Relaxed structures: Pmc21 AlInN2(100) [wurtzite (11-20)] on P63mc InN(10-10)

2 cells of AlInN2(100) on 3 of InN(10-10), with [010] along [0001]; the film is strained by −0.7% and −1.1% in the plane and +0.8% along its normal. The learned potential PET-MAD placed the film on the substrate, for up to three pairs of terminations. DFT then relaxed up to 6 Å on each side of the interface, with the rest of the substrate held and the rest of the film rigid, and the same atoms of each slab alone.

The strained slab of Pmc21 AlInN2(100) [wurtzite (11-20)] alone (24 Al, 24 In and 48 N atoms), relaxed in r2SCAN+rVV10:
96
Lattice="0 5.723 0 -10.6212 0 0 0 0 32" pbc="T T F"
N -7.574 3.726 6.893
N -2.263 3.726 6.893
N -10.229 5.331 6.894
N -4.918 5.331 6.893
Al -5.827 3.823 7.212
Al -0.516 3.823 7.212
Al -8.482 5.234 7.212
Al -3.172 5.234 7.212
In -5.72 0.697 8.519
In -0.409 0.697 8.519
In -8.375 2.637 8.518
In -3.064 2.637 8.518
N -7.885 0.565 8.639
N -2.574 0.565 8.639
N -10.54 2.769 8.639
N -5.229 2.769 8.639
N -7.635 3.729 10.236
N -2.324 3.729 10.236
N -10.29 5.328 10.236
N -4.979 5.328 10.236
Al -5.76 3.624 10.281
Al -0.449 3.624 10.281
Al -8.415 5.433 10.282
Al -3.104 5.433 10.282
N -7.916 0.571 11.91
N -2.605 0.571 11.91
In -5.745 0.662 11.911
In -0.434 0.662 11.911
In -8.4 2.672 11.91
In -3.09 2.672 11.91
N -10.57 2.763 11.91
N -5.26 2.763 11.91
Al -5.765 3.608 13.567
Al -0.454 3.608 13.567
N -7.637 3.753 13.567
N -2.327 3.753 13.567
N -10.294 5.304 13.567
N -4.984 5.304 13.567
Al -8.422 5.449 13.567
Al -3.111 5.449 13.567
N -7.916 0.571 15.224
N -2.605 0.571 15.224
In -5.745 0.662 15.224
In -0.434 0.662 15.224
In -8.4 2.672 15.224
In -3.09 2.672 15.224
N -10.57 2.763 15.223
N -5.26 2.763 15.223
Al -5.765 3.608 16.88
Al -0.454 3.608 16.88
N -7.637 3.753 16.881
N -2.327 3.753 16.881
N -10.294 5.304 16.881
N -4.984 5.304 16.881
Al -8.422 5.449 16.88
Al -3.111 5.449 16.88
N -7.916 0.571 18.537
N -2.605 0.571 18.537
In -5.745 0.662 18.538
In -0.434 0.662 18.538
In -8.4 2.672 18.537
In -3.09 2.672 18.537
N -10.57 2.763 18.537
N -5.26 2.763 18.537
Al -5.765 3.608 20.194
Al -0.454 3.608 20.194
N -7.637 3.753 20.194
N -2.327 3.753 20.194
N -10.294 5.304 20.194
N -4.984 5.304 20.194
Al -8.422 5.449 20.194
Al -3.111 5.449 20.194
N -7.92 0.573 21.837
N -2.609 0.573 21.837
In -5.747 0.661 21.844
In -0.437 0.661 21.844
In -8.403 2.671 21.841
In -3.092 2.671 21.841
N -10.575 2.759 21.836
N -5.264 2.759 21.836
Al -5.746 3.599 23.51
Al -0.435 3.599 23.51
N -7.618 3.755 23.524
N -2.307 3.755 23.524
N -10.274 5.298 23.526
N -4.963 5.298 23.526
Al -8.402 5.456 23.511
Al -3.091 5.456 23.511
N -7.877 0.589 25.093
N -2.566 0.589 25.093
In -5.819 0.743 25.063
In -0.508 0.743 25.063
In -8.475 2.583 25.058
In -3.164 2.583 25.058
N -10.531 2.738 25.089
N -5.221 2.738 25.089

The interface (24 Al, 72 In and 96 N atoms), relaxed in r2SCAN+rVV10:
192
Lattice="0 5.723 0 -10.6212 0 0 0 0 56" pbc="T T F"
N -8.852 3.538 6.58
N -5.312 3.538 6.58
N -1.771 3.538 6.58
In -8.853 5.551 6.869
In -5.313 5.551 6.869
In -1.772 5.551 6.869
In -7.081 2.881 7.511
In -3.54 2.881 7.511
In 0 2.881 7.511
N -7.083 0.724 7.595
N -3.542 0.724 7.595
N -0.002 0.724 7.595
N -7.081 3.559 9.628
N -3.541 3.559 9.628
N -0.001 3.559 9.628
In -7.082 5.714 9.696
In -3.542 5.714 9.696
In -0.001 5.714 9.696
In -8.851 2.888 10.645
In -5.311 2.888 10.645
In -1.771 2.888 10.645
N -8.852 0.715 10.656
N -5.312 0.715 10.656
N -1.772 0.715 10.656
In -8.851 0.011 12.701
In -5.311 0.011 12.701
In -1.77 0.011 12.701
N -8.851 3.566 12.701
N -5.311 3.566 12.701
N -1.77 3.566 12.701
N -7.081 0.705 13.723
N -3.54 0.705 13.723
N 0 0.705 13.723
In -7.081 2.872 13.723
In -3.54 2.872 13.723
In 0 2.872 13.723
In -7.081 0.011 15.767
In -3.54 0.011 15.767
In 0 0.011 15.767
N -7.081 3.566 15.767
N -3.54 3.566 15.767
N 0 3.566 15.767
N -8.851 0.705 16.789
N -5.311 0.705 16.789
N -1.77 0.705 16.789
In -8.851 2.872 16.789
In -5.311 2.872 16.789
In -1.77 2.872 16.789
In -8.851 0.011 18.833
In -5.311 0.011 18.833
In -1.77 0.011 18.833
N -8.851 3.566 18.833
N -5.311 3.566 18.833
N -1.77 3.566 18.833
N -7.081 0.705 19.855
N -3.54 0.705 19.855
N 0 0.705 19.855
In -7.081 2.872 19.855
In -3.54 2.872 19.855
In 0 2.872 19.855
In -7.081 0.011 21.899
In -3.54 0.011 21.899
In 0 0.011 21.899
N -7.081 3.566 21.899
N -3.54 3.566 21.899
N 0 3.566 21.899
N -8.851 0.705 22.921
N -5.311 0.705 22.921
N -1.77 0.705 22.921
In -8.851 2.872 22.921
In -5.311 2.872 22.921
In -1.77 2.872 22.921
In -5.315 0.016 24.935
N -5.31 3.576 24.95
In -8.949 0.023 24.986
In -1.674 0.018 24.982
N -8.951 3.573 24.982
N -1.663 3.567 24.987
N -7.123 0.727 25.831
N -3.5 0.719 25.829
In -3.485 2.863 25.849
In -7.135 2.872 25.858
N -0.007 0.682 26.224
In -10.611 2.869 26.205
In -3.527 0.032 27.857
In -7.096 0.055 27.868
N -7.137 3.635 27.878
N -3.476 3.613 27.876
In -0.015 0.044 28.426
N -10.61 3.549 28.392
In -5.306 2.815 28.535
N -5.308 0.798 28.617
N -1.955 0.675 29.129
N -8.693 0.758 29.058
In -1.962 2.807 29.146
In -8.649 2.888 29.195
In -2.773 5.704 31.038
In -8.334 0.05 31.066
N -2.331 3.548 31.174
N -7.844 3.606 31.169
In -5.674 3.749 31.281
In -0.229 3.72 31.408
N -10.413 5.7 31.374
N -4.833 5.582 31.483
N -7.434 1.011 32.747
Al -5.557 0.836 32.846
N -2.149 1.031 32.813
N -4.813 2.551 32.789
Al -8.233 2.705 32.85
Al -2.938 2.713 32.791
Al -0.298 0.842 32.91
N -10.082 2.513 32.903
N -5.122 0.03 34.544
N -7.737 3.563 34.486
N -2.472 3.569 34.474
In -5.56 3.653 34.485
In -0.303 3.657 34.528
In -8.227 5.674 34.451
In -2.96 5.684 34.453
N -10.4 0.01 34.553
Al -5.61 0.877 36.149
Al -0.299 0.877 36.149
N -7.483 1.022 36.149
N -2.172 1.022 36.149
N -10.139 2.574 36.149
N -4.829 2.574 36.149
Al -8.267 2.719 36.149
Al -2.956 2.719 36.149
N -10.416 0.033 37.805
N -5.105 0.033 37.805
N -7.761 3.564 37.806
N -2.45 3.564 37.806
In -5.59 3.655 37.806
In -0.28 3.655 37.806
In -8.246 5.665 37.806
In -2.935 5.665 37.806
Al -5.61 0.877 39.462
Al -0.299 0.877 39.462
N -7.483 1.022 39.463
N -2.172 1.022 39.463
N -10.139 2.574 39.463
N -4.829 2.574 39.463
Al -8.267 2.719 39.462
Al -2.956 2.719 39.462
N -10.416 0.033 41.119
N -5.105 0.033 41.119
N -7.761 3.564 41.119
N -2.45 3.564 41.119
In -5.59 3.655 41.12
In -0.28 3.655 41.12
In -8.246 5.665 41.119
In -2.935 5.665 41.119
Al -5.61 0.877 42.776
Al -0.299 0.877 42.776
N -7.483 1.022 42.776
N -2.172 1.022 42.776
N -10.139 2.574 42.776
N -4.829 2.574 42.776
Al -8.267 2.719 42.776
Al -2.956 2.719 42.776
N -10.416 0.033 44.432
N -5.105 0.033 44.432
N -7.761 3.564 44.433
N -2.45 3.564 44.433
In -5.59 3.655 44.434
In -0.28 3.655 44.434
In -8.246 5.665 44.433
In -2.935 5.665 44.433
Al -5.604 0.891 46.057
Al -0.293 0.891 46.057
N -7.481 0.996 46.105
N -2.171 0.996 46.105
N -10.137 2.599 46.105
N -4.827 2.599 46.105
Al -8.26 2.704 46.056
Al -2.949 2.704 46.056
N -10.381 0.031 47.701
N -5.07 0.031 47.701
N -7.726 3.565 47.7
N -2.415 3.565 47.7
In -5.561 3.69 47.82
In -0.251 3.69 47.82
In -8.217 5.628 47.822
In -2.907 5.628 47.822
Al -5.665 1.092 49.116
Al -0.355 1.092 49.116
Al -8.321 2.504 49.113
Al -3.01 2.504 49.113
N -7.41 0.999 49.435
N -2.099 0.999 49.435
N -10.065 2.597 49.435
N -4.755 2.597 49.435

The strained slab of Pmc21 AlInN2(100) [wurtzite (11-20)] alone (24 Al, 24 In and 48 N atoms), relaxed in r2SCAN+rVV10:
96
Lattice="0 5.723 0 -10.6212 0 0 0 0 32" pbc="T T F"
N -10.377 0.015 6.911
N -5.066 0.015 6.911
N -7.722 3.617 6.91
N -2.411 3.617 6.91
In -5.654 3.737 6.917
In -0.343 3.737 6.917
In -8.309 5.619 6.918
In -2.998 5.619 6.917
Al -5.587 0.882 8.487
Al -0.277 0.882 8.487
N -7.455 1.054 8.468
N -2.145 1.054 8.468
N -10.111 2.58 8.468
N -4.8 2.58 8.468
Al -8.243 2.752 8.486
Al -2.932 2.752 8.486
In -5.592 3.668 10.145
In -0.281 3.668 10.145
In -8.247 5.69 10.146
In -2.936 5.69 10.146
N -10.419 0.048 10.17
N -5.108 0.048 10.17
N -7.764 3.586 10.169
N -2.453 3.586 10.169
Al -5.608 0.897 11.806
Al -0.297 0.897 11.806
N -7.481 1.042 11.806
N -2.17 1.042 11.806
N -10.137 2.594 11.807
N -4.827 2.594 11.807
Al -8.265 2.738 11.806
Al -2.954 2.738 11.806
N -10.414 0.052 13.463
N -5.103 0.052 13.463
N -7.759 3.584 13.463
N -2.448 3.584 13.463
In -5.588 3.674 13.464
In -0.278 3.674 13.464
In -8.243 5.684 13.463
In -2.933 5.684 13.463
Al -5.608 0.897 15.12
Al -0.297 0.897 15.12
N -7.481 1.042 15.12
N -2.17 1.042 15.12
N -10.137 2.594 15.12
N -4.827 2.594 15.12
Al -8.265 2.738 15.12
Al -2.954 2.738 15.12
N -10.414 0.052 16.776
N -5.103 0.052 16.776
N -7.759 3.584 16.777
N -2.448 3.584 16.777
In -5.588 3.674 16.777
In -0.278 3.674 16.777
In -8.243 5.684 16.777
In -2.933 5.684 16.777
Al -5.608 0.897 18.433
Al -0.297 0.897 18.433
N -7.481 1.042 18.434
N -2.17 1.042 18.434
N -10.137 2.594 18.434
N -4.827 2.594 18.434
Al -8.265 2.738 18.433
Al -2.954 2.738 18.433
N -10.414 0.052 20.09
N -5.103 0.052 20.09
N -7.759 3.584 20.09
N -2.448 3.584 20.09
In -5.588 3.674 20.091
In -0.278 3.674 20.091
In -8.243 5.684 20.09
In -2.933 5.684 20.09
Al -5.602 0.911 21.715
Al -0.291 0.911 21.715
Al -8.258 2.724 21.714
Al -2.947 2.724 21.714
N -7.479 1.016 21.763
N -2.169 1.016 21.763
N -10.135 2.619 21.762
N -4.824 2.619 21.762
N -10.379 0.05 23.359
N -5.068 0.05 23.359
N -7.723 3.584 23.357
N -2.413 3.584 23.357
In -5.559 3.709 23.478
In -0.248 3.709 23.478
In -8.215 5.648 23.479
In -2.905 5.648 23.479
Al -5.663 1.111 24.773
Al -0.352 1.111 24.773
Al -8.319 2.523 24.77
Al -3.008 2.523 24.77
N -7.408 1.019 25.093
N -2.097 1.019 25.093
N -10.063 2.616 25.093
N -4.753 2.616 25.093
